Relaxed surfaces of ScGa4Cu (I4/mmm)

Miller indices refer to the conventional cell with roughly a = 4.0 Å, c = 22.9 Å. A slab's termination, or an adsorbate's site, needn't be the most stable one. Unless it was free, the lattice is the bulk crystal's, which may come from another functional.

A (116) slab (10 Cu, 40 Ga and 10 Sc atoms), relaxed in PBEsol:
60
Lattice="5.6807 0 0 0 14.3055 0 0 0 24.3733" pbc="T T F"
Ga 0 4.206 7.343
Ga 1.489 1.6 7.413
Ga 4.192 1.6 7.413
Ga 1.417 6.652 7.373
Ga 4.264 6.652 7.373
Ga 2.84 9.247 7.51
Sc 2.84 4.128 7.613
Ga 1.413 11.695 7.587
Ga 4.268 11.695 7.587
Cu 2.84 13.667 7.705
Sc 0 9.159 7.76
Cu 0 13.931 7.771
Ga 2.84 2.459 9.836
Ga 1.408 4.996 9.827
Ga 4.273 4.996 9.827
Ga 0 7.378 9.837
Cu 0 12.056 9.842
Ga 1.409 14.285 9.783
Ga 4.272 14.285 9.783
Sc 0 2.493 9.904
Sc 2.84 7.505 9.971
Ga 1.429 10.023 10.005
Ga 4.252 10.023 10.005
Cu 2.84 12.216 10.028
Cu 2.84 10.364 12.063
Ga 1.433 12.593 12.067
Ga 4.248 12.593 12.067
Ga 0 0.838 12.184
Sc 2.84 0.803 12.179
Ga 1.42 3.308 12.187
Ga 4.261 3.308 12.187
Sc 0 5.814 12.194
Ga 2.84 5.778 12.189
Ga 1.408 8.329 12.306
Ga 4.273 8.329 12.306
Cu 0 10.558 12.31
Cu 0 8.706 14.346
Ga 1.412 10.899 14.368
Ga 4.269 10.899 14.368
Sc 0 13.418 14.402
Ga 1.432 1.621 14.547
Ga 4.249 1.621 14.547
Sc 2.84 4.124 14.469
Ga 0 4.158 14.538
Cu 2.84 8.866 14.532
Ga 2.84 13.545 14.536
Ga 1.432 6.637 14.59
Ga 4.249 6.637 14.59
Cu 2.84 6.992 16.603
Sc 2.84 11.763 16.614
Cu 0 7.256 16.668
Sc 0 2.488 16.76
Ga 1.428 9.227 16.786
Ga 4.253 9.227 16.786
Ga 0 11.675 16.863
Ga 2.84 2.411 17.03
Ga 1.352 5.017 16.96
Ga 4.329 5.017 16.96
Ga 1.424 14.27 17
Ga 4.257 14.27 17

A (118) slab (12 Cu, 48 Ga and 12 Sc atoms), relaxed in PBEsol with the first 28 atoms held:
72
Lattice="5.6807 0 0 2.8404 16.1592 0 0 0 26.5808" pbc="T T F"
Ga 5.681 13.592 11.012
Sc 2.84 13.632 11.052
Cu 2.84 2.001 11.535
Ga 4.261 16.095 11.49
Ga 7.101 16.095 11.49
Cu 5.681 2.176 11.707
Ga 1.42 4.242 11.753
Ga 4.261 4.242 11.753
Sc 2.84 6.704 12.191
Ga 5.681 6.745 12.231
Ga 4.261 9.17 12.631
Ga 7.101 9.17 12.631
Ga 2.84 11.595 13.032
Sc 5.681 11.635 13.071
Ga 4.261 14.098 13.509
Ga 7.101 14.098 13.509
Cu 5.681 0.004 13.555
Cu 2.84 0.179 13.727
Ga 1.42 2.245 13.773
Ga 4.261 2.245 13.773
Sc 5.681 4.707 14.21
Ga 2.84 4.748 14.25
Ga 1.42 7.173 14.651
Ga 4.261 7.173 14.651
Sc 2.84 9.638 15.091
Ga 5.681 9.598 15.051
Ga 4.261 12.101 15.529
Ga 7.101 12.101 15.529
Ga 1.452 4.305 7.528
Ga 4.229 4.305 7.528
Cu 2.84 6.334 7.467
Ga 4.249 8.458 7.554
Ga 7.113 8.458 7.554
Cu 5.681 6.458 7.678
Ga 5.681 10.883 7.933
Sc 2.84 10.766 8.256
Ga 4.277 13.231 8.396
Ga 7.085 13.231 8.396
Ga 2.84 15.702 8.889
Sc 5.681 15.61 9.128
Ga 1.462 1.913 9.22
Ga 4.219 1.913 9.22
Cu 5.681 3.864 9.589
Ga 1.403 6.237 9.723
Ga 4.277 6.237 9.723
Cu 2.84 4.138 9.789
Ga 2.84 8.685 10.103
Sc 5.681 8.714 10.252
Ga 4.297 11.209 10.573
Ga 7.064 11.209 10.573
Cu 5.681 14.182 15.566
Ga 1.435 0.21 15.828
Ga 4.246 0.21 15.828
Cu 2.84 14.326 15.771
Sc 2.84 2.708 16.173
Ga 5.681 2.826 16.362
Ga 1.422 5.189 16.669
Ga 4.258 5.189 16.669
Sc 5.681 7.67 17.118
Ga 2.84 7.859 17.413
Ga 4.351 10.201 17.62
Ga 7.01 10.201 17.62
Cu 2.84 12.195 17.555
Cu 5.681 12.429 17.683
Ga 4.264 14.382 18.03
Ga 7.098 14.382 18.03
Sc 5.681 0.707 18.152
Ga 2.84 0.67 18.419
Ga 1.408 3.101 18.85
Ga 4.273 3.101 18.85
Sc 2.84 5.566 18.988
Ga 5.681 5.42 19.065

A (114) slab (10 Cu, 40 Ga and 10 Sc atoms), relaxed in PBEsol with the first 22 atoms held:
60
Lattice="5.6807 0 0 2.8404 12.8183 0 0 0 27.2955" pbc="T T F"
Cu 2.84 1.264 11.599
Cu 5.681 1.484 11.708
Ga 4.261 12.108 12.207
Ga 7.101 12.108 12.207
Ga 5.681 9.582 12.542
Sc 2.84 9.632 12.568
Ga 4.261 7.154 12.926
Ga 7.101 7.154 12.926
Ga 2.84 4.726 13.311
Sc 5.681 4.675 13.285
Ga 1.42 2.2 13.646
Ga 4.261 2.2 13.646
Cu 5.681 0.006 14.145
Cu 2.84 0.225 14.254
Ga 4.261 10.849 14.753
Ga 7.101 10.849 14.753
Ga 2.84 8.323 15.089
Sc 5.681 8.374 15.114
Ga 1.42 5.895 15.473
Ga 4.261 5.895 15.473
Sc 2.84 3.417 15.832
Ga 5.681 3.467 15.857
Ga 5.678 11.909 7.329
Sc 2.839 12.043 7.574
Ga 4.243 9.581 7.707
Ga 7.116 9.581 7.708
Ga 2.841 7.194 7.969
Sc 5.68 7.168 8.292
Ga 1.353 4.686 8.465
Ga 4.336 4.682 8.467
Cu 5.683 2.516 9.095
Cu 2.842 2.847 9.175
Ga 1.488 0.624 9.481
Ga 4.195 0.625 9.482
Ga 2.841 10.812 10.008
Sc 5.679 10.885 10.111
Ga 4.233 8.421 10.326
Ga 7.127 8.422 10.327
Ga 5.682 5.921 10.736
Sc 2.842 5.948 10.793
Ga 1.425 3.46 11.1
Ga 4.257 3.46 11.101
Ga 1.461 0.966 16.24
Ga 4.22 0.966 16.24
Cu 5.681 11.647 16.67
Cu 2.841 11.879 16.756
Ga 4.22 9.662 17.203
Ga 7.14 9.661 17.203
Sc 2.841 7.077 17.643
Ga 5.681 6.882 18.046
Ga 1.44 4.605 18.177
Ga 4.244 4.604 18.176
Sc 5.681 2.167 18.279
Ga 2.84 2.185 18.606
Ga 4.273 12.644 18.961
Ga 7.088 12.644 18.962
Cu 2.84 10.581 19.084
Cu 5.68 10.668 19.192
Ga 4.289 8.595 19.636
Ga 7.072 8.598 19.637

A (101) slab (12 Cu, 48 Ga and 12 Sc atoms), relaxed in PBEsol with the first 26 atoms held:
72
Lattice="8.0337 0 0 -2.0084 11.665 0 0 0 26.7706" pbc="T T F"
Ga 0 8.651 11.407
Ga 4.017 8.651 11.407
Ga 2.008 10.628 11.752
Ga 6.025 10.628 11.752
Ga 2.008 0.939 12.098
Ga 6.025 0.939 12.098
Ga 0 3.023 12.462
Ga 4.017 3.023 12.462
Cu 2.008 4.743 12.763
Cu 6.025 4.743 12.763
Ga 0 6.222 13.021
Ga 4.017 6.222 13.021
Sc 2.008 8.25 13.376
Sc 6.025 8.25 13.376
Ga 0 10.282 13.731
Ga 4.017 10.282 13.731
Sc 0 0.649 14.086
Sc 4.017 0.649 14.086
Ga 2.008 2.677 14.44
Ga 6.025 2.677 14.44
Cu 0 4.156 14.699
Cu 4.017 4.156 14.699
Ga 2.008 5.876 14.999
Ga 6.025 5.876 14.999
Ga 0 7.96 15.364
Ga 4.017 7.96 15.364
Ga -0.006 9.441 7.584
Ga -1.742 11.314 7.92
Ga 1.745 11.309 7.919
Ga 2.01 1.713 8.06
Ga 6.017 2.7 8.193
Ga 0.228 3.959 8.285
Ga 3.775 3.958 8.302
Ga -0.05 6.899 8.836
Cu 6.053 5.317 8.926
Cu 1.984 5.561 8.909
Ga 4.064 6.854 8.884
Sc 2.076 8.878 9.428
Sc 5.958 8.897 9.443
Ga 4.011 11.012 9.398
Ga 0.004 10.969 9.942
Sc -0.08 1.397 10.102
Sc 4.093 1.403 10.106
Ga 2.001 3.332 10.419
Ga 6.031 3.418 10.676
Cu 3.966 4.842 10.729
Cu 0.055 4.838 10.756
Ga 6.017 6.568 11.014
Ga 2.02 6.608 11.068
Ga 2.014 9.921 15.778
Ga 6.02 9.923 15.782
Ga 2.005 0.253 16.087
Ga 6.028 0.266 16.091
Ga 0.002 2.298 16.412
Ga 4.016 2.293 16.401
Cu 1.934 4.058 16.65
Cu 6.099 4.053 16.65
Ga 4.014 5.5 16.782
Ga 0.002 5.631 17.278
Sc 2.068 7.544 17.373
Sc 5.966 7.539 17.359
Ga -0.003 9.599 17.725
Ga 4.021 9.637 17.78
Sc -0.002 0.015 18.027
Sc 4.017 0.007 18.015
Cu 4.014 3.523 18.457
Ga 2.038 2.007 18.562
Ga 5.991 2.004 18.55
Cu -0.004 3.359 18.586
Ga 1.912 4.834 19.099
Ga 6.118 4.842 19.086
Ga 4.013 6.253 19.24
